Relaxed surfaces of MgZrO3 (R-3)

Miller indices refer to the conventional cell with roughly a = 5.3 Å, c = 14.2 Å. A slab's termination, or an adsorbate's site, needn't be the most stable one. Unless it was free, the lattice is the bulk crystal's, which may come from another functional.

A (11-20) slab (8 Mg, 24 O and 8 Zr atoms), relaxed in r2SCAN+rVV10:
40
Lattice="5.6066 0 0 0.549 7.7129 0 0 0 25.1232" pbc="T T F"
O 0.156 1.961 7.603
O 3.871 4.632 7.895
O 2.355 6.879 7.863
Zr 4.297 6.451 8.519
Zr 1.493 1.049 8.564
Mg 4.275 2.788 8.578
Mg 1.977 4.945 8.685
O 3.645 0.78 9.105
O 2.153 3.032 9.36
O 5.943 5.774 9.601
O 3.225 5.858 10.225
O 0.826 0.776 10.446
O 4.965 3.083 10.489
Mg 4.453 1.105 11.136
Zr 1.408 2.743 11.223
Zr 4.756 4.938 11.239
Mg 1.605 6.621 11.259
O 1.174 4.625 11.983
O 5.245 6.934 12.034
O 2.908 1.894 12.259
O 0.17 1.962 12.864
O 3.988 4.635 13.089
O 2.452 6.945 13.14
Zr 1.67 1.114 13.9
Mg 2.021 4.949 13.864
Zr 4.477 6.631 13.884
Mg 4.232 2.752 13.987
O 3.719 0.774 14.634
O 2.252 3.081 14.677
O 6.008 5.711 14.898
O 3.291 5.796 15.522
O 0.925 0.824 15.764
O 5.039 3.076 16.018
Mg 1.65 6.625 16.438
Mg 4.409 1.068 16.546
Zr 1.585 2.807 16.56
Zr 4.936 5.119 16.605
O 5.363 6.937 17.228
O 1.272 4.69 17.26
O 2.922 1.896 17.52

A (11-20) slab (8 Mg, 24 O and 8 Zr atoms), relaxed in r2SCAN+rVV10:
40
Lattice="5.6066 0 0 0.549 7.7129 0 0 0 26.6967" pbc="T T F"
O 3.31 5.721 8.298
O 1.707 0.729 8.568
O 4.72 2.66 8.618
Mg 3.674 0.892 9.165
Mg 1.76 6.551 9.249
Zr 1.04 2.434 9.315
Zr 4.495 4.668 9.264
O 0.995 4.551 9.417
O 5.231 6.936 9.997
O 2.801 2.088 10.521
O 0.152 1.937 11.052
O 3.953 4.631 11.222
O 2.475 6.896 11.217
Zr 4.581 6.598 11.89
Zr 1.726 1.064 12.025
Mg 4.146 2.726 12.036
Mg 2.081 4.982 12.135
O 3.725 0.715 12.76
O 2.192 3.086 12.872
O 6.003 5.744 13.032
O 3.23 5.825 13.664
O 0.885 0.77 13.825
O 4.959 3.142 13.937
Mg 1.545 6.587 14.562
Mg 4.539 1.131 14.66
Zr 1.352 2.792 14.672
Zr 4.653 4.972 14.807
O 1.152 4.673 15.48
O 5.281 6.939 15.474
O 2.926 1.919 15.645
O 0.277 1.769 16.176
O 4.002 4.634 16.7
O 2.632 7.019 17.28
Zr 2.038 1.422 17.382
Mg 1.867 5.018 17.448
Zr 4.738 6.901 17.433
Mg 5.01 2.965 17.532
O 3.965 1.196 18.079
O 1.37 3.128 18.129
O 5.923 5.848 18.399

A (11-20) slab (12 Mg, 36 O and 12 Zr atoms), relaxed in r2SCAN+rVV10 with the first 22 atoms held:
60
Lattice="5.6066 0 0 0.549 7.7129 0 0 0 30.4483" pbc="T T F"
O 2.924 1.932 12.298
O 0.154 1.925 12.825
O 3.979 4.642 13.085
O 2.465 6.951 13.106
Zr 1.658 1.087 13.893
Mg 4.17 2.734 13.893
Mg 1.986 4.979 13.893
Zr 4.498 6.626 13.893
O 3.691 0.761 14.68
O 2.176 3.071 14.701
O 6.001 5.788 14.961
O 3.232 5.781 15.488
O 0.901 0.785 15.747
O 4.993 3.095 15.769
Mg 4.515 1.122 16.555
Zr 1.42 2.769 16.555
Zr 4.736 4.944 16.555
Mg 1.641 6.591 16.555
O 1.162 4.618 17.342
O 5.254 6.928 17.363
O 2.924 1.932 17.623
O 0.154 1.925 18.15
O 0.165 1.976 7.604
O 3.878 4.643 7.897
O 2.367 6.897 7.858
Zr 4.304 6.464 8.517
Zr 1.505 1.066 8.563
Mg 4.286 2.8 8.582
Mg 1.985 4.953 8.688
O 3.656 0.793 9.113
O 2.159 3.043 9.372
O 5.95 5.784 9.603
O 3.227 5.868 10.219
O 0.841 0.783 10.441
O 4.972 3.094 10.491
Mg 4.467 1.112 11.143
Zr 1.408 2.752 11.234
Zr 4.754 4.951 11.239
Mg 1.608 6.626 11.252
O 1.166 4.629 11.998
O 5.248 6.939 12.037
O 3.985 4.63 18.411
O 2.461 6.941 18.45
Zr 1.67 1.104 19.215
Mg 2.019 4.944 19.196
Zr 4.48 6.618 19.21
Mg 4.218 2.745 19.305
O 3.713 0.762 19.957
O 2.237 3.073 20.008
O 6.006 5.702 20.229
O 3.284 5.785 20.846
O 0.919 0.814 21.077
O 5.029 3.064 21.335
Mg 1.642 6.616 21.76
Mg 4.398 1.057 21.866
Zr 1.573 2.791 21.885
Zr 4.93 5.105 21.931
O 1.26 4.673 22.59
O 5.356 6.926 22.551
O 2.912 1.881 22.844
